Relaxed structures: SrTeO4

Films of SrTeO4 were cut with (001) or (010) faces. Each has the bulk's composition, and bare surfaces. Indices refer to the conventional cell of the ordered crystal (P2/c). The in-plane lattice was held at the bulk's, and all atoms relaxed.

SrTeO4 (P2/c), relaxed in HSE06 (our DFT code):
{"group": "P2/c", "cell": {"a": 5.44, "b": 6.144, "c": 5.25, "beta": 92.7}, "sites": [["O", "4g", 0.2623, 0.1562, 0.64], ["O", "4g", 0.3147, 0.4113, 0.0597], ["Sr", "2e", 0, 0.1818, 0.25], ["Te", "2f", 0.5, 0.3505, 0.75]]}

SrTeO4 (P2/c), relaxed in BEEF-vdW (VASP):
{"group": "P2/c", "cell": {"a": 5.529, "b": 6.185, "c": 5.39, "beta": 93.74}, "sites": [["O", "4g", 0.2615, 0.1506, 0.6386], ["O", "4g", 0.3107, 0.4126, 0.0536], ["Sr", "2e", 0, 0.1879, 0.25], ["Te", "2f", 0.5, 0.3475, 0.75]]}

The (001) surface of SrTeO4 (P2/c), 10.6 Å film, relaxed in HSE06 (our DFT code):
24
Lattice="5.4418 0 0 0 6.1409 0 0 0 23.0226" pbc="T T F"
O 3.486 2.74 6.527
O 4.377 5.324 7.085
Sr 5.416 1.283 7.342
Te 3.151 4.115 7.67
O 1.697 5.209 7.816
O 1.925 2.709 8.741
O 4.116 3.695 9.271
O 4.275 1.012 9.443
Sr 0.532 5.094 10.064
Te 3.071 2.174 10.214
O 1.866 0.954 10.875
O 2.238 3.678 11.264
O 4.269 2.463 11.759
O 4.641 5.187 12.148
Te 3.436 3.967 12.808
Sr 0.533 1.047 12.958
O 2.232 5.129 13.58
O 2.391 2.446 13.751
O 4.582 3.432 14.282
O 4.81 0.932 15.207
Te 3.356 2.026 15.353
Sr 1.091 4.858 15.681
O 2.13 0.817 15.937
O 3.021 3.4 16.496

The (001) surface of SrTeO4 (P2/c), 10.6 Å film, relaxed in PBEsol (our DFT code):
24
Lattice="5.4559 0 0 0 6.0336 0 0 0 23.0226" pbc="T T F"
O 3.374 2.669 6.509
O 4.363 5.256 7.014
Sr 5.381 1.323 7.351
Te 3.089 4.09 7.637
O 1.64 5.228 7.792
O 1.825 2.73 8.77
O 4.122 3.613 9.222
O 4.22 0.915 9.402
Sr 0.518 4.976 10.046
Te 3.046 2.12 10.202
O 1.817 0.905 10.875
O 2.226 3.639 11.289
O 4.298 2.395 11.734
O 4.707 5.129 12.147
Te 3.478 3.914 12.821
Sr 0.55 1.058 12.976
O 2.303 5.119 13.62
O 2.402 2.421 13.8
O 4.699 3.304 14.253
O 4.884 0.806 15.23
Te 3.435 1.943 15.386
Sr 1.143 4.71 15.672
O 2.161 0.778 16.009
O 3.149 3.365 16.513

The (001) surface of SrTeO4 (P2/c), 10.6 Å film, relaxed in r2SCAN (our DFT code):
24
Lattice="5.4713 0 0 0 6.0838 0 0 0 23.0226" pbc="T T F"
O 3.444 2.71 6.521
O 4.446 5.27 7.081
Sr 5.461 1.325 7.359
Te 3.156 4.112 7.658
O 1.725 5.255 7.803
O 1.884 2.736 8.76
O 4.144 3.636 9.25
O 4.25 0.952 9.423
Sr 0.53 5.032 10.043
Te 3.07 2.142 10.209
O 1.841 0.935 10.871
O 2.25 3.665 11.274
O 4.292 2.418 11.748
O 4.701 5.148 12.151
Te 3.472 3.941 12.813
Sr 0.541 1.052 12.98
O 2.292 5.132 13.599
O 2.398 2.448 13.772
O 4.658 3.348 14.263
O 4.817 0.829 15.22
Te 3.386 1.972 15.365
Sr 1.081 4.759 15.664
O 2.096 0.813 15.941
O 3.098 3.374 16.501

The (001) surface of SrTeO4 (P2/c), 10.6 Å film, relaxed in BEEF-vdW (VASP):
24
Lattice="5.5299 0 0 0 6.1846 0 0 0 23.0226" pbc="T T F"
O 3.388 2.731 6.423
O 4.344 5.379 6.873
Sr 5.446 1.313 7.237
Te 3.111 4.179 7.551
O 1.629 5.299 7.731
O 1.849 2.767 8.735
O 4.134 3.756 9.169
O 4.301 1.006 9.36
Sr 0.527 5.074 10.053
Te 3.086 2.184 10.174
O 1.889 0.922 10.861
O 2.242 3.688 11.313
O 4.371 2.497 11.709
O 4.724 5.263 12.161
Te 3.526 4.001 12.849
Sr 0.555 1.11 12.97
O 2.311 5.179 13.663
O 2.478 2.428 13.854
O 4.763 3.417 14.287
O 4.983 0.885 15.291
Te 3.501 2.005 15.471
Sr 1.166 4.872 15.786
O 2.268 0.806 16.149
O 3.224 3.453 16.599

The (010) surface of SrTeO4 (P2/c), 12.1 Å film, relaxed in HSE06 (our DFT code):
24
Lattice="5.2499 0.0501 0 -0.3097 5.4334 0 0 0 23.3243" pbc="T T F"
O 0.544 1.494 6.473
O 1.771 3.965 6.473
Sr 3.937 0.038 6.663
Te 1.158 2.729 7.665
O 2.839 1.713 8.041
O 4.726 3.796 8.041
O 0.212 1.728 9.149
O 2.103 3.731 9.149
Te 3.783 2.754 9.512
Sr 1.312 0.013 10.544
O 3.276 1.457 10.703
O 4.289 4.052 10.703
O 0.651 1.432 12.622
O 1.664 4.027 12.622
Sr 3.937 0.038 12.78
Te 1.158 2.729 13.813
O 2.837 1.753 14.176
O 4.728 3.756 14.176
O 0.214 1.688 15.283
O 2.101 3.771 15.283
Te 3.783 2.754 15.66
Sr 1.312 0.013 16.661
O 3.169 1.519 16.851
O 4.396 3.99 16.851

The (010) surface of SrTeO4 (P2/c), 12.1 Å film, relaxed in PBEsol (our DFT code):
24
Lattice="5.3074 -0.0034 0 -0.3689 5.4434 0 0 0 23.3243" pbc="T T F"
O 0.52 1.478 6.497
O 1.765 3.964 6.497
Sr 3.981 -0.003 6.793
Te 1.142 2.721 7.699
O 2.824 1.656 8.107
O 4.769 3.782 8.107
O 0.166 1.7 9.191
O 2.119 3.742 9.191
Te 3.796 2.719 9.581
Sr 1.327 -0.001 10.532
O 3.284 1.412 10.785
O 4.308 4.026 10.785
O 0.63 1.414 12.539
O 1.655 4.028 12.539
Sr 3.981 -0.003 12.792
Te 1.142 2.721 13.743
O 2.82 1.698 14.133
O 4.772 3.74 14.133
O 0.17 1.658 15.217
O 2.115 3.784 15.217
Te 3.796 2.719 15.625
Sr 1.327 -0.001 16.531
O 3.174 1.476 16.827
O 4.419 3.962 16.827

The (010) surface of SrTeO4 (P2/c), 12.1 Å film, relaxed in r2SCAN (our DFT code):
24
Lattice="5.2741 0.0291 0 -0.3332 5.4612 0 0 0 23.3243" pbc="T T F"
O 0.542 1.495 6.487
O 1.762 3.981 6.487
Sr 3.956 0.022 6.714
Te 1.152 2.738 7.684
O 2.833 1.698 8.077
O 4.745 3.807 8.077
O 0.193 1.726 9.172
O 2.111 3.75 9.172
Te 3.789 2.752 9.553
Sr 1.319 0.007 10.537
O 3.284 1.449 10.749
O 4.294 4.056 10.749
O 0.647 1.435 12.575
O 1.657 4.041 12.575
Sr 3.956 0.022 12.788
Te 1.152 2.738 13.772
O 2.83 1.741 14.152
O 4.748 3.764 14.152
O 0.196 1.683 15.247
O 2.108 3.793 15.247
Te 3.789 2.752 15.64
Sr 1.319 0.007 16.61
O 3.179 1.51 16.837
O 4.399 3.995 16.837

The (010) surface of SrTeO4 (P2/c), 12.1 Å film, relaxed in BEEF-vdW (VASP):
24
Lattice="5.3904 0.0049 0 -0.3656 5.5174 0 0 0 23.3243" pbc="T T F"
O 0.542 1.505 6.388
O 1.787 4.015 6.388
Sr 4.043 0.004 6.653
Te 1.165 2.76 7.605
O 2.871 1.692 8.014
O 4.849 3.833 8.014
O 0.173 1.73 9.118
O 2.157 3.789 9.118
Te 3.86 2.762 9.509
Sr 1.348 0.001 10.499
O 3.344 1.445 10.724
O 4.376 4.079 10.724
O 0.649 1.443 12.6
O 1.681 4.077 12.6
Sr 4.043 0.004 12.826
Te 1.165 2.76 13.815
O 2.868 1.733 14.207
O 4.852 3.792 14.207
O 0.176 1.689 15.311
O 2.154 3.831 15.311
Te 3.86 2.762 15.719
Sr 1.348 0.001 16.671
O 3.238 1.508 16.936
O 4.482 4.017 16.936
